Relaxed structures: Cmcm ZrSi(010) on P63/mmc Pt2Si3(10-10)

10 cells of ZrSi(010) on 3 of Pt2Si3(10-10), with [10-3] along [1-210]; the film is strained by +0.9% and −1.3% in the plane and +0.1% along its normal. The learned potential PET-MAD placed the film on the substrate, for up to three pairs of terminations. DFT then relaxed up to 6 Å on each side of the interface, with the rest of the substrate held and the rest of the film rigid, and the same atoms of each slab alone.

The interface (48 Pt, 132 Si and 60 Zr atoms), relaxed in r2SCAN+rVV10:
240
Lattice="11.7078 0 0 0 12.003 0 0 0 40.32" pbc="T T F"
Si 3.901 9.014 6.593
Si 7.804 9.014 6.593
Si 11.706 9.014 6.593
Si 1.949 0.762 7.336
Si 5.851 0.762 7.336
Si 9.754 0.762 7.336
Si 1.952 5.258 7.334
Si 5.854 5.258 7.334
Si 9.757 5.258 7.334
Pt 1.949 7.651 7.311
Pt 5.852 7.651 7.311
Pt 9.755 7.651 7.311
Pt 1.949 10.373 7.303
Pt 5.851 10.373 7.303
Pt 9.754 10.373 7.303
Pt 0 1.645 8.416
Pt 3.902 1.645 8.416
Pt 7.805 1.645 8.416
Pt -0.001 4.373 8.412
Pt 3.902 4.373 8.412
Pt 7.804 4.373 8.412
Si 3.901 6.775 8.406
Si 7.804 6.775 8.406
Si 11.706 6.775 8.406
Si 3.901 11.246 8.402
Si 7.803 11.246 8.402
Si 11.706 11.246 8.402
Si 1.952 3.011 9.435
Si 5.855 3.011 9.435
Si 9.757 3.011 9.435
Si 1.954 9.002 9.558
Si 5.856 9.002 9.558
Si 9.759 9.002 9.558
Si -0.001 0.783 10.642
Si 3.902 0.783 10.642
Si 7.804 0.783 10.642
Si 0 5.221 10.641
Si 3.903 5.221 10.641
Si 7.805 5.221 10.641
Pt 0.001 7.649 10.649
Pt 3.904 7.649 10.649
Pt 7.807 7.649 10.649
Pt 0 10.358 10.64
Pt 3.902 10.358 10.64
Pt 7.805 10.358 10.64
Pt 1.951 1.644 11.755
Pt 5.854 1.644 11.755
Pt 9.757 1.644 11.755
Pt 1.951 4.357 11.755
Pt 5.854 4.357 11.755
Pt 9.757 4.357 11.755
Si 1.951 6.779 11.755
Si 5.854 6.779 11.755
Si 9.757 6.779 11.755
Si 1.951 11.226 11.755
Si 5.854 11.226 11.755
Si 9.757 11.226 11.755
Si 0 3.001 12.881
Si 3.903 3.001 12.881
Si 7.805 3.001 12.881
Si 0 9.002 12.881
Si 3.903 9.002 12.881
Si 7.805 9.002 12.881
Si 2.004 0.744 13.988
Si 5.883 0.724 13.955
Si 9.794 0.727 13.958
Si 1.889 5.23 14.002
Si 5.879 5.195 14.04
Si 9.787 5.205 14.034
Pt 1.876 7.635 14.05
Pt 5.777 7.629 13.958
Pt 9.741 7.623 13.999
Pt 1.978 10.334 14.016
Pt 9.816 10.329 14.047
Pt 5.894 10.342 14.06
Pt 0.019 1.633 14.998
Pt 7.842 1.675 14.981
Pt 3.98 1.606 15.084
Pt 3.825 4.326 15.084
Si 3.853 6.741 15.061
Si 7.759 6.881 15.11
Si 7.861 11.268 15.085
Pt 0.026 4.347 15.248
Si 11.657 6.781 15.202
Si 0.047 11.223 15.192
Si 3.907 11.198 15.182
Pt 7.881 4.42 15.253
Si 1.972 2.887 16.059
Si 9.769 2.861 16.141
Si 5.927 2.66 16.204
Si 1.878 9.012 16.366
Si 9.859 9.191 16.37
Si 5.792 9.375 16.37
Pt 3.968 7.715 17.207
Si 7.901 0.868 17.317
Si 3.871 5.308 17.315
Si 8.18 5.608 17.296
Pt 7.503 7.869 17.328
Pt 7.962 10.513 17.313
Si 3.882 0.81 17.419
Si 0.124 0.936 17.363
Si 0.208 5.319 17.45
Pt 11.626 7.74 17.378
Pt 3.812 10.433 17.466
Pt 0.108 10.57 17.496
Pt 6.071 4.423 17.954
Pt 2.054 2.065 18.312
Pt 9.739 1.946 18.437
Pt 5.965 1.625 18.494
Si 5.873 11.244 18.462
Si 5.831 6.748 18.578
Si 2.024 7.132 18.558
Si 9.893 11.471 18.684
Si 4.174 3.157 18.901
Si 8.238 3.852 18.919
Pt 2.138 4.771 18.95
Pt 10.041 5.704 18.935
Si 11.669 3.295 18.999
Si 9.183 8.009 18.982
Si 1.968 10.53 19.015
Si 2.418 0.424 20.438
Si 1.379 8.639 20.442
Si 4.771 7.542 20.539
Si 9.503 9.885 20.534
Si 10.828 1.417 20.61
Si 0.156 5.186 20.621
Si 7.131 2.672 20.674
Si 8.379 6.285 20.688
Si 6.051 11.083 20.732
Si 3.641 4.024 20.901
Zr 8.385 0.319 21.138
Zr 3.698 9.982 21.12
Zr 0.164 11.017 21.134
Zr 9.579 3.8 21.239
Zr 6.03 5.156 21.159
Zr 7.178 8.636 21.151
Zr 4.79 1.526 21.268
Zr 1.331 2.765 21.302
Zr 2.506 6.369 21.339
Zr 10.72 7.561 21.258
Zr 2.495 0.296 23.3
Zr 10.7 1.493 23.336
Zr 7.189 2.694 23.348
Zr 4.879 7.499 23.336
Zr 1.361 8.723 23.289
Zr 9.535 9.905 23.29
Zr 0.184 5.114 23.357
Zr 8.406 6.291 23.363
Zr 6.022 11.105 23.36
Zr 3.67 3.906 23.462
Si 8.368 0.292 23.939
Si 7.208 8.701 23.945
Si 3.687 9.908 23.94
Si 0.17 11.098 23.947
Si 4.846 1.492 23.992
Si 1.327 2.691 24.007
Si 9.539 3.894 23.99
Si 6.039 5.108 23.957
Si 2.524 6.332 24.024
Si 10.725 7.527 23.986
Si 6.613 0.904 25.554
Si 3.101 2.104 25.554
Si 11.296 3.304 25.554
Si 7.784 4.505 25.554
Si 4.272 5.705 25.554
Si 0.76 6.905 25.554
Si 8.955 8.105 25.554
Si 5.443 9.306 25.554
Si 1.93 10.506 25.554
Si 10.126 11.706 25.554
Zr 0.76 0.904 26.224
Zr 8.955 2.104 26.224
Zr 5.443 3.304 26.224
Zr 1.931 4.505 26.224
Zr 10.126 5.705 26.224
Zr 6.614 6.905 26.224
Zr 3.102 8.106 26.224
Zr 11.297 9.306 26.224
Zr 7.785 10.506 26.224
Zr 4.272 11.707 26.224
Zr 6.614 0.903 28.303
Zr 3.101 2.104 28.303
Zr 11.297 3.304 28.303
Zr 7.784 4.504 28.303
Zr 4.272 5.705 28.303
Zr 0.76 6.905 28.303
Zr 8.955 8.105 28.303
Zr 5.443 9.306 28.303
Zr 1.93 10.506 28.303
Zr 10.126 11.706 28.303
Si 0.76 0.903 28.974
Si 8.955 2.103 28.974
Si 5.443 3.304 28.974
Si 1.931 4.504 28.974
Si 10.126 5.704 28.974
Si 6.614 6.905 28.974
Si 3.101 8.105 28.974
Si 11.297 9.305 28.974
Si 7.784 10.505 28.974
Si 4.272 11.706 28.974
Si 2.516 0.304 30.539
Si 10.711 1.504 30.539
Si 7.199 2.705 30.539
Si 3.687 3.905 30.539
Si 0.174 5.105 30.539
Si 8.37 6.306 30.539
Si 4.857 7.506 30.539
Si 1.345 8.706 30.539
Si 9.541 9.907 30.539
Si 6.028 11.107 30.539
Zr 8.371 0.303 31.139
Zr 4.859 1.504 31.139
Zr 1.346 2.704 31.139
Zr 9.542 3.904 31.139
Zr 6.029 5.105 31.139
Zr 2.517 6.305 31.139
Zr 10.713 7.505 31.139
Zr 7.2 8.706 31.139
Zr 3.688 9.906 31.139
Zr 0.176 11.106 31.139
Zr 2.518 0.302 33.324
Zr 10.713 1.502 33.324
Zr 7.201 2.703 33.324
Zr 3.688 3.903 33.324
Zr 0.176 5.103 33.324
Zr 8.371 6.304 33.324
Zr 4.859 7.504 33.324
Zr 1.347 8.704 33.324
Zr 9.542 9.905 33.324
Zr 6.03 11.105 33.324
Si 8.371 0.302 33.84
Si 4.859 1.502 33.84
Si 1.347 2.703 33.84
Si 9.542 3.903 33.84
Si 6.03 5.103 33.84
Si 2.518 6.304 33.84
Si 10.713 7.504 33.84
Si 7.201 8.704 33.84
Si 3.688 9.904 33.84
Si 0.176 11.105 33.84

The strained slab of Cmcm ZrSi(010) alone (60 Si and 60 Zr atoms), relaxed in r2SCAN+rVV10:
120
Lattice="11.7078 0 0 0 12.003 0 0 0 26.88" pbc="T T F"
Si 2.494 0.325 6.8
Si 10.69 1.525 6.799
Si 7.177 2.726 6.799
Si 3.665 3.926 6.799
Si 0.153 5.126 6.799
Si 8.348 6.326 6.799
Si 4.836 7.527 6.8
Si 1.323 8.727 6.8
Si 9.519 9.927 6.799
Si 6.007 11.128 6.799
Zr 8.348 0.325 7.346
Zr 4.836 1.525 7.346
Zr 1.323 2.726 7.346
Zr 9.519 3.926 7.346
Zr 6.006 5.126 7.346
Zr 2.494 6.326 7.346
Zr 10.69 7.527 7.346
Zr 7.177 8.727 7.346
Zr 3.665 9.927 7.346
Zr 0.153 11.128 7.346
Zr 2.494 0.325 9.541
Zr 10.689 1.525 9.541
Zr 7.177 2.726 9.541
Zr 3.665 3.926 9.541
Zr 0.152 5.126 9.541
Zr 8.348 6.327 9.541
Zr 4.835 7.527 9.541
Zr 1.323 8.727 9.541
Zr 9.519 9.928 9.541
Zr 6.006 11.128 9.541
Si 8.348 0.325 10.127
Si 4.835 1.525 10.127
Si 1.323 2.726 10.127
Si 9.519 3.926 10.127
Si 6.006 5.126 10.127
Si 2.494 6.327 10.127
Si 10.689 7.527 10.127
Si 7.177 8.727 10.127
Si 3.665 9.928 10.127
Si 0.152 11.128 10.127
Si 6.592 0.925 11.731
Si 3.079 2.126 11.731
Si 11.275 3.326 11.731
Si 7.762 4.526 11.731
Si 4.25 5.726 11.731
Si 0.738 6.927 11.731
Si 8.933 8.127 11.731
Si 5.421 9.327 11.731
Si 1.908 10.527 11.731
Si 10.104 11.728 11.731
Zr 0.738 0.925 12.401
Zr 8.934 2.126 12.401
Zr 5.421 3.326 12.401
Zr 1.909 4.526 12.401
Zr 10.104 5.727 12.401
Zr 6.592 6.927 12.401
Zr 3.08 8.127 12.401
Zr 11.275 9.328 12.401
Zr 7.763 10.528 12.401
Zr 4.25 11.728 12.401
Zr 6.592 0.925 14.48
Zr 3.079 2.125 14.48
Zr 11.275 3.325 14.48
Zr 7.762 4.526 14.48
Zr 4.25 5.726 14.48
Zr 0.738 6.926 14.48
Zr 8.933 8.127 14.48
Zr 5.421 9.327 14.48
Zr 1.909 10.527 14.48
Zr 10.104 11.728 14.48
Si 0.738 0.925 15.151
Si 8.933 2.125 15.151
Si 5.421 3.325 15.151
Si 1.909 4.525 15.151
Si 10.104 5.726 15.151
Si 6.592 6.926 15.151
Si 3.079 8.126 15.151
Si 11.275 9.327 15.151
Si 7.763 10.527 15.151
Si 4.25 11.727 15.151
Si 2.494 0.326 16.716
Si 10.69 1.526 16.716
Si 7.177 2.726 16.716
Si 3.665 3.927 16.716
Si 0.152 5.127 16.716
Si 8.348 6.327 16.716
Si 4.836 7.527 16.716
Si 1.323 8.728 16.716
Si 9.519 9.928 16.716
Si 6.006 11.128 16.716
Zr 8.349 0.325 17.316
Zr 4.837 1.525 17.316
Zr 1.325 2.725 17.316
Zr 9.52 3.926 17.316
Zr 6.008 5.126 17.316
Zr 2.495 6.326 17.316
Zr 10.691 7.527 17.316
Zr 7.178 8.727 17.316
Zr 3.666 9.927 17.316
Zr 0.154 11.128 17.316
Zr 2.496 0.324 19.5
Zr 10.691 1.524 19.5
Zr 7.179 2.724 19.5
Zr 3.666 3.925 19.5
Zr 0.154 5.125 19.5
Zr 8.35 6.325 19.5
Zr 4.837 7.525 19.5
Zr 1.325 8.726 19.5
Zr 9.52 9.926 19.5
Zr 6.008 11.126 19.5
Si 8.35 0.324 20.016
Si 4.837 1.524 20.016
Si 1.325 2.724 20.016
Si 9.52 3.925 20.016
Si 6.008 5.125 20.016
Si 2.496 6.325 20.016
Si 10.691 7.525 20.016
Si 7.179 8.726 20.016
Si 3.666 9.926 20.016
Si 0.154 11.126 20.016
